Relaxed point defects in Na4Mg5Al2SiP8 (P1)

Each is one defect in a periodic cell, named by the atoms that it adds and removes. Nearby atoms may have rearranged, and its site needn't be the most stable one. Unless it was free, the lattice is the bulk crystal's, which may come from another functional.

Na in place of one P atom (Al6Mg15Na13P23Si3, charge +4), relaxed in r2SCAN:
60
Lattice="-7.096 -0.03 7.1161 -7.0949 8.2674 -0.0029 -7.0591 -8.2819 -7.1124" pbc="T T T"
P -9.829 -0.993 -5.174
P -10.119 -5.175 -5.061
P -13.614 1.032 -5.098
Mg -11.203 -3.008 -4.586
Mg -7.746 -5.127 -4.532
Al -14.713 -1.079 -4.542
Mg -11.305 0.756 -4.409
Si -10.143 -5.213 -2.805
Mg -13.553 -3.203 -2.691
Al -13.722 1.109 -2.671
Mg -17.066 -1.053 -2.632
Al -6.486 1.057 -2.633
Mg -6.537 -3.241 -2.523
Mg -9.924 -1.091 -2.532
P -14.568 -0.984 -2.074
Si -10.085 3.022 -2.08
P -7.472 -0.95 -1.961
P -11.287 -7.03 -1.92
P -7.962 -5.299 -1.864
P -11.071 -3.35 -1.871
P -4.002 -3.34 -1.859
P -11.291 1.181 -1.885
P -7.88 3.009 -1.909
Na -13.067 -5.193 -0.081
Na -15.957 -3.132 0.001
Na -8.586 -2.65 -0.035
Na -12.374 -1.226 0.045
Na -19.451 -1.047 0.025
Na -15.615 0.498 -0.049
Na -1.83 1.042 0.04
Na -10.125 -5.256 0.056
Na -5.297 -0.97 0.114
Na -5.266 3.158 0.086
Na -8.788 5.31 0.079
Na -8.816 0.92 0.164
Na -12.517 3.09 0.198
P -6.519 5.286 1.827
P -13.685 5.248 1.931
P -9.907 7.239 1.869
P -13.617 -3.086 1.954
P -9.9 -1.138 1.959
P -13.689 0.944 2.036
P -6.573 0.935 1.982
P -10.141 3.038 2.026
Mg -7.71 3.15 2.444
Mg -11.23 0.901 2.549
Mg -4.153 0.935 2.525
Mg -11.21 5.212 2.545
Mg -11.312 -2.922 2.741
Al -14.694 -1.101 2.707
Al -7.648 -1.048 2.712
Mg -14.612 3.133 2.682
Si -10.136 3.067 4.331
Al -6.584 1.132 4.393
Mg -9.952 -0.964 4.616
Mg -13.532 5.186 4.589
P -7.947 3.02 5.085
P -7.523 -0.897 5.167
P -11.288 1.221 5.187
P -11.084 4.945 5.181

Na in place of one P atom (Al6Mg15Na13P23Si3, charge -2), loosely relaxed in r2SCAN:
60
Lattice="-7.096 -0.03 7.1161 -7.0949 8.2674 -0.0029 -7.0591 -8.2819 -7.1124" pbc="T T T"
P -9.907 -0.805 -5.158
P -10.066 -5.158 -5.101
P -13.614 0.936 -5.125
Mg -11.135 1.519 -4.697
Mg -7.606 -5.117 -4.574
Mg -11.134 -2.926 -4.592
Al -14.737 -1.107 -4.528
Si -10.079 -5.183 -2.841
Mg -13.521 -3.2 -2.692
Al -13.594 1.058 -2.715
Si -10.789 3.067 -2.666
Mg -6.428 -3.129 -2.602
Mg -17.069 -1.064 -2.645
Mg -10.043 -0.837 -2.589
Al -6.441 1.238 -2.473
P -14.621 -1.02 -2.066
P -11.252 -7.05 -1.998
P -7.886 -5.288 -1.998
P -11.029 -3.285 -1.971
P -7.534 -0.855 -1.962
P -11.487 1.103 -1.665
P -4.13 -3.229 -1.599
P -7.54 3.024 -1.514
Na -12.859 -5.189 -0.05
Na -9.908 -5.147 0.019
Na -15.878 -2.991 0.045
Na -8.577 -2.599 -0.023
Na -15.517 0.635 0.009
Na -1.755 0.947 0.038
Na -5.202 3.151 0.049
Na -8.837 5.108 0.031
Na -12.301 -1.179 0.091
Na -5.34 -1.139 0.104
Na -19.417 -0.956 0.101
Na -8.923 1.043 0.053
Na -12.602 3.078 0.261
P -6.502 5.262 1.848
P -13.647 -2.954 1.919
P -9.946 7.18 1.883
P -6.584 0.828 1.988
P -9.973 -1.274 2.051
P -10.116 2.99 2.12
P -13.788 5.074 2.08
P -13.731 1.1 2.204
Mg -7.659 3.082 2.389
Mg -11.206 -3.543 2.503
Mg -4.14 0.937 2.492
Mg -11.26 0.823 2.615
Mg -11.283 5.15 2.561
Al -7.69 -1.179 2.737
Al -14.745 -0.97 2.713
Mg -15.345 3.076 3.089
Al -6.552 1.02 4.386
Si -10.052 3.007 4.399
Mg -10.02 -1.189 4.627
Mg -13.484 4.99 4.678
P -7.834 2.963 5.09
P -7.496 -0.989 5.187
P -11.14 1.134 5.238
P -10.962 4.936 5.205

Na in place of one P atom (Al6Mg15Na13P23Si3, charge -4), relaxed in r2SCAN:
60
Lattice="-7.096 -0.03 7.1161 -7.0949 8.2674 -0.0029 -7.0591 -8.2819 -7.1124" pbc="T T T"
P -9.88 -1.067 -5.21
P -13.671 0.83 -5.172
P -10.088 -5.246 -5.027
Mg -7.612 -5.165 -4.724
Mg -11.222 -3.083 -4.529
Al -14.804 -1.153 -4.487
Mg -11.231 0.936 -4.533
Al -13.655 0.97 -2.759
Si -10.073 -5.277 -2.729
Mg -6.31 -3.263 -2.718
Mg -17.119 -1.1 -2.615
Mg -9.953 -1.073 -2.587
Si -10.889 3.273 -2.627
Mg -13.57 -3.3 -2.535
P -7.859 -5.311 -2.065
P -7.442 -0.939 -2.05
P -14.689 -1.033 -2.017
P -11.444 0.957 -1.993
P -11.245 -7.131 -1.927
P -11.027 -3.366 -1.938
P -7.441 2.99 -1.887
P -14.732 -5.326 -1.43
Na -11.293 5.252 -0.533
Na -8.956 1.139 -0.329
Na -8.456 5.057 -0.226
Na -15.884 -3.03 0.048
Na -12.36 -0.975 0.047
Na -12.849 2.707 -0.037
Na -5.305 3.134 0.035
Na -12.277 -5.14 0.099
Na -8.801 -3.104 0.05
Na -19.468 -1.144 0.069
Na -5.581 -0.545 0.072
Na -1.8 0.848 0.07
Na -16.013 1.012 0.078
P -10.321 3.19 0.984
P -13.594 -2.988 1.815
P -9.851 -0.932 1.788
P -13.604 5.264 1.867
P -10.006 7.141 1.884
P -13.604 0.954 2.024
P -6.637 5.141 1.998
P -6.678 1.087 2.145
P -17.328 3.1 2.071
Mg -11.012 1.269 2.437
Mg -8.269 3.126 2.374
Mg -11.163 -2.922 2.552
Al -14.689 -1.062 2.63
Al -7.647 -1.057 2.62
Mg -4.202 0.914 2.589
Mg -11.085 4.915 2.558
Mg -14.946 3.111 2.757
Al -13.4 1.13 4.438
Mg -10.044 -1.027 4.468
Mg -13.397 5.053 4.462
Al -6.561 1.141 4.557
Si -9.753 3.057 4.626
P -7.487 -0.992 5.105
P -11.059 1.194 5.175
P -10.973 4.951 5.245

Na in place of one P atom (Al6Mg15Na13P23Si3, charge +3, atomic moments summing to 0.3 μB), relaxed in r2SCAN:
60
Lattice="-7.096 -0.03 7.1161 -7.0949 8.2674 -0.0029 -7.0591 -8.2819 -7.1124" pbc="T T T"
P -9.843 -0.965 -5.173
P -10.107 -5.174 -5.061
P -13.562 1.025 -5.095
Mg -11.192 -2.995 -4.583
Mg -7.72 -5.136 -4.538
Al -14.693 -1.067 -4.532
Mg -11.168 0.984 -4.435
Si -10.123 -5.212 -2.8
Mg -13.547 -3.204 -2.681
Al -13.667 1.103 -2.678
Al -6.509 1.096 -2.65
Mg -17.057 -1.055 -2.623
Mg -9.948 -1.055 -2.558
Mg -6.512 -3.213 -2.541
Si -10.093 3.037 -2.237
P -14.557 -0.979 -2.063
P -7.483 -0.93 -1.974
P -11.282 -7.028 -1.921
P -7.94 -5.298 -1.878
P -11.062 -3.347 -1.883
P -11.291 1.185 -1.857
P -7.881 3.009 -1.877
P -4.012 -3.332 -1.817
Na -13.041 -5.197 -0.068
Na -15.946 -3.121 0.018
Na -8.591 -2.641 -0.049
Na -19.45 -1.04 0.044
Na -15.624 0.529 -0.048
Na -1.813 1.023 0.042
Na -10.108 -5.229 0.092
Na -12.348 -1.227 0.077
Na -5.307 -0.979 0.118
Na -5.273 3.157 0.09
Na -8.798 5.286 0.085
Na -8.852 0.938 0.155
Na -12.521 3.085 0.208
P -6.519 5.279 1.84
P -13.713 5.213 1.938
P -9.899 7.236 1.887
P -13.582 -3.087 1.959
P -9.93 -1.164 1.975
P -6.579 0.925 1.988
P -13.715 0.973 2.037
P -10.144 3.033 2.048
Mg -4.152 0.937 2.53
Mg -7.713 3.142 2.453
Mg -11.23 5.208 2.547
Mg -11.253 0.891 2.553
Mg -11.207 -3.123 2.723
Al -14.695 -1.095 2.687
Al -7.669 -1.07 2.698
Mg -14.862 3.127 2.66
Si -10.141 3.06 4.345
Al -6.586 1.108 4.398
Mg -9.986 -1.004 4.599
Mg -13.553 5.141 4.565
P -7.942 3.008 5.095
P -7.535 -0.919 5.158
P -11.297 1.215 5.189
P -11.091 4.945 5.186

Mg in place of one P atom (Al6Mg16Na12P23Si3, charge +1), relaxed in r2SCAN:
60
Lattice="-7.096 -0.03 7.1161 -7.0949 8.2674 -0.0029 -7.0591 -8.2819 -7.1124" pbc="T T T"
P -9.86 -0.917 -5.164
P -10.101 -5.176 -5.123
P -13.511 1.021 -5.069
Mg -7.693 -5.137 -4.554
Mg -11.171 -2.972 -4.608
Mg -10.976 1.335 -4.562
Al -14.677 -1.048 -4.504
Si -10.105 -5.211 -2.882
Mg -13.537 -3.204 -2.658
Al -13.555 1.085 -2.658
Mg -6.432 -3.169 -2.573
Mg -17.047 -1.065 -2.606
Mg -9.995 -0.947 -2.581
Al -6.553 1.176 -2.614
Si -10.05 3.013 -2.502
P -14.557 -0.978 -2.039
P -7.498 -0.914 -1.985
P -11.256 -7.017 -1.938
P -7.939 -5.292 -1.918
P -11.035 -3.363 -1.91
P -4.011 -3.354 -1.794
P -11.301 1.174 -1.771
P -7.844 3.005 -1.724
Mg -10.1 -5.164 -0.098
Na -13.024 -5.201 0.001
Na -15.912 -3.072 0.042
Na -8.574 -2.595 -0.025
Na -15.6 0.577 -0.008
Na -1.8 0.974 0.026
Na -12.316 -1.155 0.109
Na -5.313 -1.074 0.1
Na -19.446 -1.009 0.087
Na -8.908 0.979 0.145
Na -5.353 3.142 0.064
Na -8.853 5.192 0.08
Na -12.49 3.088 0.208
P -13.559 -3.074 1.946
P -6.519 5.278 1.873
P -9.895 7.217 1.914
P -9.965 -1.188 2.001
P -6.584 0.904 2.009
P -13.76 5.165 1.989
P -13.75 1.022 2.085
P -10.147 3.027 2.11
Mg -4.152 0.93 2.504
Mg -7.711 3.128 2.463
Mg -11.073 -3.392 2.616
Mg -11.283 0.876 2.589
Mg -15.208 3.106 2.603
Mg -11.275 5.195 2.578
Al -14.702 -1.074 2.682
Al -7.699 -1.101 2.71
Al -6.593 1.082 4.412
Si -10.137 3.044 4.395
Mg -10.046 -1.107 4.593
Mg -13.606 5.049 4.58
P -7.919 3 5.126
P -7.548 -0.94 5.17
P -11.294 1.196 5.214
P -11.096 4.941 5.215

Mg in place of one P atom (Al6Mg16Na12P23Si3, charge +3), relaxed in r2SCAN:
60
Lattice="-7.096 -0.03 7.1161 -7.0949 8.2674 -0.0029 -7.0591 -8.2819 -7.1124" pbc="T T T"
P -9.853 -0.97 -5.161
P -10.115 -5.183 -5.084
P -13.556 1.019 -5.057
Mg -11.184 -2.994 -4.608
Mg -11.068 1.167 -4.572
Mg -7.722 -5.141 -4.544
Al -14.68 -1.065 -4.487
Si -10.118 -5.213 -2.849
Al -13.637 1.09 -2.656
Al -6.526 1.118 -2.693
Mg -13.54 -3.219 -2.628
Mg -6.483 -3.185 -2.56
Mg -17.04 -1.079 -2.581
Mg -9.952 -1.009 -2.579
Si -10.096 3.042 -2.23
P -14.54 -0.985 -2.023
P -7.481 -0.913 -1.992
P -11.255 -6.991 -1.855
P -11.281 1.195 -1.889
P -7.893 3.015 -1.941
P -7.967 -5.29 -1.848
P -11.027 -3.38 -1.827
P -4.007 -3.333 -1.849
Mg -10.097 -5.174 -0.106
Na -13.086 -5.234 0.007
Na -15.929 -3.105 0.033
Na -8.553 -2.564 -0.028
Na -15.622 0.51 -0.006
Na -1.818 0.977 0.036
Na -12.365 -1.19 0.123
Na -19.474 -1.074 0.073
Na -5.308 -0.975 0.113
Na -5.324 3.141 0.075
Na -8.797 5.276 0.092
Na -8.846 0.957 0.156
Na -12.484 3.107 0.225
P -13.707 5.212 1.931
P -6.518 5.268 1.897
P -9.887 7.231 1.94
P -13.576 -3.101 1.964
P -9.944 -1.167 1.977
P -6.569 0.929 2.038
P -13.71 0.982 2.015
P -10.132 3.039 2.074
Mg -4.147 0.925 2.546
Mg -15.044 3.127 2.505
Mg -7.712 3.137 2.5
Mg -11.119 -3.291 2.593
Mg -11.253 0.893 2.555
Mg -11.238 5.208 2.568
Al -14.692 -1.093 2.669
Al -7.677 -1.08 2.698
Al -6.606 1.099 4.444
Si -10.153 3.053 4.372
Mg -13.573 5.11 4.527
Mg -10.013 -1.033 4.566
P -7.951 3.001 5.138
P -7.549 -0.94 5.167
P -11.315 1.207 5.189
P -11.108 4.938 5.212

Mg in place of one P atom (Al6Mg16Na12P23Si3, charge +5), relaxed in r2SCAN:
60
Lattice="-7.096 -0.03 7.1161 -7.0949 8.2674 -0.0029 -7.0591 -8.2819 -7.1124" pbc="T T T"
P -9.658 -1.162 -5.319
P -9.943 -5.209 -5.101
P -13.467 0.799 -5.106
Mg -11.125 -3.1 -4.558
Al -14.681 -1.173 -4.6
Mg -11.066 0.792 -4.491
Mg -7.655 -5.509 -4.406
Al -7.724 -0.762 -4.182
Si -10.048 -5.312 -2.832
Mg -13.488 -3.331 -2.654
Mg -17.031 -1.12 -2.704
Al -13.471 0.902 -2.658
Al -6.457 1.154 -2.546
Si -10.094 2.984 -2.546
Mg -9.907 -1.191 -2.396
P -11.25 -7.157 -2.083
P -14.508 -1.113 -1.963
P -7.841 2.997 -1.975
P -7.817 -5.494 -1.89
P -11.001 -3.472 -1.887
P -7.406 -0.993 -1.937
P -11.176 1.04 -1.866
P -11.056 4.865 -1.68
Mg -6.485 -3.322 -1.312
Na -12.761 -5.549 -0.136
Na -16.088 -3.397 -0.146
Na -19.457 -1.226 -0.099
Na -16.967 2.321 -0.111
Na -12.074 -1.089 0.001
Na -1.673 0.926 -0.007
Na -5.303 3.166 0.018
Na -8.703 5.161 0.022
Na -5.115 -0.867 0.087
Mg -15.182 -0.018 0.127
Na -8.851 0.986 0.132
Na -12.18 2.781 0.224
Na -9.145 -3.048 0.323
P -13.668 5.167 1.597
P -9.832 7.184 1.815
P -6.54 0.874 1.881
P -6.44 5.208 1.877
P -10 -1.125 2.011
P -13.614 0.888 1.96
P -10.062 3.012 2.058
P -17.383 3.077 2.308
Mg -4.088 0.899 2.422
Mg -7.642 3.073 2.43
Mg -11.211 5.179 2.388
Al -7.648 -1.15 2.539
Mg -14.868 3.109 2.492
Mg -11.163 0.907 2.646
Mg -11.163 -3.043 2.983
Al -6.553 1.005 4.278
Si -10.075 3.045 4.333
Mg -13.535 5.027 4.391
Mg -9.924 -1.032 4.664
P -7.457 -1.035 5.002
P -7.868 2.907 5.101
P -11.101 4.918 5.068
P -11.249 1.211 5.216

Mg in place of one P atom (Al6Mg16Na12P23Si3, charge -1), loosely relaxed in r2SCAN:
60
Lattice="-7.096 -0.03 7.1161 -7.0949 8.2674 -0.0029 -7.0591 -8.2819 -7.1124" pbc="T T T"
P -9.929 -0.804 -5.152
P -10.085 -5.154 -5.098
P -13.618 0.941 -5.129
Mg -11.139 1.515 -4.666
Mg -7.629 -5.113 -4.573
Mg -11.149 -2.93 -4.584
Al -14.729 -1.101 -4.513
Si -10.074 -5.18 -2.853
Mg -13.534 -3.202 -2.65
Al -13.568 1.099 -2.723
Si -10.314 3.067 -2.669
Mg -6.42 -3.133 -2.621
Mg -17.06 -1.066 -2.599
Mg -10.024 -0.854 -2.589
Al -6.506 1.223 -2.554
P -14.58 -0.982 -2.055
P -7.897 -5.267 -1.965
P -7.517 -0.873 -1.986
P -11.24 -7.025 -1.941
P -11.02 -3.32 -1.908
P -11.371 1.202 -1.793
P -4.056 -3.303 -1.718
P -7.76 3.021 -1.674
Na -13.007 -5.195 0.009
Mg -10.072 -5.155 -0.048
Na -8.535 -2.608 -0.037
Na -15.525 0.624 0.012
Na -1.789 0.932 0.034
Na -15.921 -3.003 0.058
Na -12.313 -1.124 0.089
Na -5.292 -1.131 0.095
Na -19.449 -1.003 0.105
Na -8.905 1.012 0.089
Na -5.317 3.131 0.055
Na -8.846 5.149 0.065
Na -12.503 3.083 0.211
P -13.651 -2.958 1.903
P -6.511 5.247 1.884
P -9.947 7.195 1.928
P -9.965 -1.295 2.023
P -6.579 0.852 2.013
P -13.716 5.129 2.018
P -13.682 1.057 2.128
P -10.119 2.989 2.124
Mg -11.208 -3.557 2.524
Mg -4.144 0.942 2.525
Mg -7.678 3.088 2.458
Mg -11.235 0.813 2.61
Mg -11.253 5.161 2.593
Al -7.689 -1.163 2.72
Al -14.754 -0.983 2.675
Mg -15.198 3.095 2.72
Al -6.569 1.031 4.416
Si -10.093 3.01 4.408
Mg -10.034 -1.18 4.599
Mg -13.548 5.002 4.624
P -7.878 2.966 5.121
P -7.526 -0.983 5.181
P -11.219 1.151 5.227
P -11.026 4.929 5.223

Mg in place of one P atom (Al6Mg16Na12P23Si3, charge -3), relaxed in r2SCAN:
60
Lattice="-7.096 -0.03 7.1161 -7.0949 8.2674 -0.0029 -7.0591 -8.2819 -7.1124" pbc="T T T"
P -9.88 -1.079 -5.258
P -13.616 0.97 -5.15
P -10.108 -5.232 -5.064
Mg -7.669 -5.104 -4.613
Mg -11.173 -3.071 -4.552
Mg -11.181 0.921 -4.558
Al -14.717 -1.02 -4.466
Si -10.111 -5.284 -2.746
Al -13.59 1.131 -2.713
Al -6.478 1.096 -2.672
Si -10.187 3.087 -2.687
Mg -6.496 -3.164 -2.607
Mg -13.526 -3.147 -2.566
Mg -17.072 -1.066 -2.64
Mg -10 -1.082 -2.608
P -11.3 -7.116 -1.953
P -7.905 -5.261 -1.997
P -14.615 -0.916 -2.005
P -7.576 -0.915 -2.042
P -11.299 1.053 -1.972
P -11.051 -3.37 -1.937
P -7.787 2.945 -1.943
Mg -11.163 4.95 -1.296
Na -15.917 -3.093 -0.005
Na -19.434 -1.074 0.031
Na -5.458 -0.922 0.008
Na -15.981 1.007 0.043
Na -8.936 1.028 -0.014
Na -1.782 1.005 0.02
Na -5.349 3.126 0.004
Na -12.353 -5.136 0.103
Na -8.855 -3.13 0.061
Na -12.329 -1.089 0.057
Na -12.618 2.821 0.102
Na -8.601 5.289 0.055
P -13.62 -3.022 1.802
P -9.921 -1.09 1.874
P -13.714 5.265 1.919
P -6.524 5.296 1.928
P -9.878 7.26 1.89
P -13.625 0.912 1.998
P -6.602 0.961 2.003
P -17.198 3.019 2.012
P -10.121 3.074 2.068
Mg -11.253 5.227 2.305
Mg -4.171 0.916 2.54
Mg -7.717 3.163 2.548
Al -14.733 -1.104 2.607
Mg -11.186 0.901 2.584
Mg -14.825 3.086 2.591
Al -7.72 -1.065 2.654
Mg -11.225 -3.109 2.761
Al -6.556 1.109 4.437
Si -10.11 3.079 4.375
Mg -13.58 5.086 4.476
Mg -10.056 -1.047 4.609
P -7.52 -0.907 5.137
P -11.1 4.985 5.144
P -11.231 1.214 5.188
P -7.851 3.037 5.185

Mg in place of one P atom (Al6Mg16Na12P23Si3, charge +2, atomic moments summing to 0.4 μB), relaxed in r2SCAN:
60
Lattice="-7.096 -0.03 7.1161 -7.0949 8.2674 -0.0029 -7.0591 -8.2819 -7.1124" pbc="T T T"
P -9.856 -0.945 -5.159
P -10.107 -5.179 -5.108
P -13.534 1.018 -5.061
Mg -11.177 -2.984 -4.607
Mg -7.706 -5.141 -4.547
Al -14.679 -1.057 -4.492
Mg -11.03 1.237 -4.535
Si -10.108 -5.213 -2.871
Al -13.586 1.085 -2.652
Al -6.541 1.151 -2.659
Mg -13.538 -3.212 -2.637
Mg -6.454 -3.173 -2.563
Mg -17.042 -1.073 -2.594
Mg -9.975 -0.976 -2.575
Si -10.088 3.036 -2.439
P -14.548 -0.981 -2.028
P -7.492 -0.909 -1.992
P -11.254 -7.001 -1.896
P -7.953 -5.292 -1.882
P -11.028 -3.376 -1.866
P -4.01 -3.337 -1.811
P -11.288 1.184 -1.818
P -7.873 3.009 -1.842
Mg -10.089 -5.17 -0.124
Na -13.057 -5.229 0.006
Na -15.921 -3.095 0.036
Na -8.561 -2.574 -0.031
Na -15.615 0.539 -0.005
Na -1.808 0.975 0.033
Na -12.342 -1.156 0.124
Na -19.461 -1.051 0.082
Na -5.322 -1.03 0.102
Na -8.882 0.984 0.145
Na -5.347 3.142 0.066
Na -8.828 5.224 0.08
Na -12.473 3.103 0.213
P -6.519 5.272 1.889
P -9.89 7.225 1.926
P -13.565 -3.091 1.955
P -9.952 -1.178 1.987
P -6.576 0.919 2.024
P -13.727 0.999 2.043
P -13.733 5.19 1.956
P -10.139 3.034 2.096
Mg -4.149 0.928 2.523
Mg -7.712 3.133 2.49
Mg -11.101 -3.327 2.629
Mg -11.266 0.884 2.57
Mg -15.114 3.117 2.577
Mg -11.256 5.203 2.57
Al -14.694 -1.085 2.674
Al -7.687 -1.09 2.704
Al -6.602 1.089 4.429
Si -10.145 3.048 4.386
Mg -10.032 -1.071 4.582
Mg -13.59 5.078 4.55
P -7.935 3 5.136
P -7.549 -0.942 5.169
P -11.307 1.202 5.2
P -11.102 4.941 5.212

Mg in place of one P atom (Al6Mg16Na12P23Si3, charge +4, atomic moments summing to 0.2 μB), relaxed in r2SCAN:
60
Lattice="-7.096 -0.03 7.1161 -7.0949 8.2674 -0.0029 -7.0591 -8.2819 -7.1124" pbc="T T T"
P -9.632 -1.167 -5.25
P -9.888 -5.224 -5.088
P -13.488 0.874 -5.094
Mg -11.111 -3.117 -4.586
Al -14.677 -1.127 -4.595
Mg -11.064 0.82 -4.512
Mg -7.517 -5.238 -4.398
Al -7.504 -1.112 -4.23
Si -10.022 -5.306 -2.833
Mg -13.479 -3.306 -2.655
Mg -17.029 -1.122 -2.693
Al -13.485 0.944 -2.666
Al -6.5 1.1 -2.591
Si -10.107 3.006 -2.573
Mg -9.87 -1.156 -2.492
P -11.247 -7.151 -2.077
P -14.51 -1.083 -1.961
P -7.855 2.975 -1.982
P -7.818 -5.477 -1.869
P -10.986 -3.458 -1.91
P -7.412 -1.009 -1.897
P -11.179 1.059 -1.88
P -11.07 4.875 -1.706
Mg -6.48 -3.312 -1.355
Na -12.758 -5.475 -0.105
Na -16.065 -3.383 -0.106
Na -19.456 -1.205 -0.085
Na -16.969 2.32 -0.108
Na -12.072 -1.103 -0.003
Na -1.673 0.943 0.015
Na -5.306 3.145 0.015
Na -8.714 5.167 0.019
Na -5.138 -0.886 0.092
Na -8.854 0.968 0.13
Mg -15.188 -0.053 0.186
Na -12.203 2.78 0.235
Na -9.13 -3.043 0.305
P -13.664 5.152 1.638
P -9.836 7.182 1.825
P -6.538 0.873 1.901
P -6.445 5.234 1.878
P -10.01 -1.159 2.016
P -13.619 0.819 1.991
P -10.062 3.009 2.062
P -17.392 3.123 2.293
Mg -4.078 0.908 2.431
Mg -7.641 3.083 2.439
Mg -11.21 5.174 2.405
Al -7.667 -1.163 2.55
Mg -14.875 3.073 2.49
Mg -11.163 0.891 2.624
Mg -11.438 -3.025 2.91
Al -6.556 1 4.295
Si -10.082 3.027 4.34
Mg -13.545 5.012 4.392
Mg -9.951 -1.085 4.628
P -7.473 -1.041 5.013
P -7.865 2.914 5.102
P -11.098 4.908 5.084
P -11.27 1.192 5.2

Mg in place of one P atom (Al6Mg16Na12P23Si3, charge -2, atomic moments summing to 0.2 μB), relaxed in r2SCAN:
60
Lattice="-7.096 -0.03 7.1161 -7.0949 8.2674 -0.0029 -7.0591 -8.2819 -7.1124" pbc="T T T"
P -9.889 -1.073 -5.243
P -10.113 -5.231 -5.059
P -13.617 0.969 -5.144
Mg -7.679 -5.113 -4.611
Mg -11.18 -3.07 -4.548
Al -14.716 -1.025 -4.468
Mg -11.189 0.917 -4.546
Si -10.122 -5.278 -2.748
Al -13.596 1.13 -2.707
Al -6.481 1.109 -2.679
Si -10.132 3.035 -2.696
Mg -6.565 -3.169 -2.602
Mg -13.542 -3.149 -2.584
Mg -10.006 -1.079 -2.597
Mg -17.068 -1.049 -2.626
P -11.308 -7.099 -1.958
P -7.927 -5.273 -1.989
P -14.611 -0.914 -2.002
P -7.574 -0.895 -2.038
P -11.069 -3.375 -1.928
P -11.295 1.07 -1.945
P -7.787 2.952 -1.942
Mg -11.165 4.966 -1.402
Na -15.918 -3.085 0.01
Na -19.434 -1.068 0.035
Na -5.441 -0.924 0.003
Na -8.917 0.995 -0.002
Na -1.778 1.003 0.032
Na -5.341 3.132 0.016
Na -8.595 5.332 0.025
Na -12.358 -5.153 0.108
Na -8.862 -3.131 0.067
Na -12.34 -1.092 0.068
Na -15.984 0.998 0.051
Na -12.653 2.845 0.095
P -13.632 -3.019 1.826
P -9.923 -1.113 1.921
P -13.68 5.255 1.896
P -6.528 5.296 1.913
P -9.881 7.245 1.893
P -13.625 0.917 1.996
P -6.6 0.951 1.978
P -17.198 3.021 2.039
P -10.119 3.059 2.065
Mg -11.236 5.226 2.396
Mg -4.171 0.912 2.529
Mg -7.708 3.158 2.511
Al -14.744 -1.09 2.612
Al -7.697 -1.076 2.645
Mg -11.191 0.892 2.576
Mg -14.812 3.093 2.58
Mg -11.248 -3.122 2.738
Al -6.556 1.106 4.408
Si -10.108 3.085 4.365
Mg -13.567 5.08 4.477
Mg -10.001 -1.006 4.626
P -7.483 -0.915 5.122
P -11.219 1.241 5.185
P -7.882 3.023 5.157
P -11.087 4.978 5.154

Al in place of one Na atom (Al7Mg15Na11P24Si3, charge +2), relaxed in r2SCAN:
60
Lattice="-7.096 -0.03 7.1161 -7.0949 8.2674 -0.0029 -7.0591 -8.2819 -7.1124" pbc="T T T"
P -9.886 -1.038 -5.17
P -13.532 -3.02 -5.112
P -13.673 0.93 -5.134
P -10.125 -5.204 -4.876
Mg -11.237 0.936 -4.625
Mg -7.698 -5.163 -4.535
Mg -11.129 -3.022 -4.486
Al -14.742 -1.098 -4.471
Al -6.499 1.103 -2.774
Al -13.618 1.065 -2.712
Si -10.076 3.127 -2.745
Si -10.024 -5.283 -2.594
Mg -17.1 -1.119 -2.63
Mg -13.525 -3.183 -2.499
Mg -6.574 -3.168 -2.495
Mg -9.92 -0.977 -2.533
P -14.624 -0.965 -2.001
P -7.476 -0.869 -1.995
P -11.234 1.259 -2.028
P -7.87 3.021 -2.044
P -11.281 -7.116 -1.892
P -7.832 -5.342 -1.869
P -4 -3.306 -1.899
P -10.752 -3.355 -1.523
Na -15.977 -3.111 0.049
Na -5.305 -0.944 -0.009
Na -15.95 0.875 0.002
Na -8.804 1.03 -0.019
Na -1.787 1.002 0.049
Na -12.434 3.014 -0.005
Na -8.807 5.17 0.042
Na -12.531 -5.243 0.107
Na -19.484 -1.104 0.066
Na -12.528 -1.112 0.056
Na -5.291 3.14 0.077
Al -9.222 -3.206 0.648
P -6.821 -3.04 1.583
P -9.911 -1.188 1.762
P -13.707 -3.056 1.92
P -13.642 0.895 1.915
P -9.936 7.175 1.855
P -6.561 0.956 1.957
P -10.103 3.02 1.995
P -17.236 3.137 1.968
Mg -11.228 0.874 2.445
Mg -11.301 5.161 2.392
Mg -14.795 3.017 2.457
Mg -7.684 3.149 2.523
Al -7.664 -1.028 2.57
Mg -4.141 0.895 2.575
Mg -11.394 -3.054 2.68
Al -14.745 -1.087 2.656
Si -10.108 3.027 4.293
Al -6.547 1.108 4.395
Mg -13.651 5.067 4.425
Mg -9.98 -1.091 4.56
P -7.519 -0.963 5.016
P -11.179 4.884 5.047
P -11.252 1.162 5.07
P -7.913 2.983 5.158
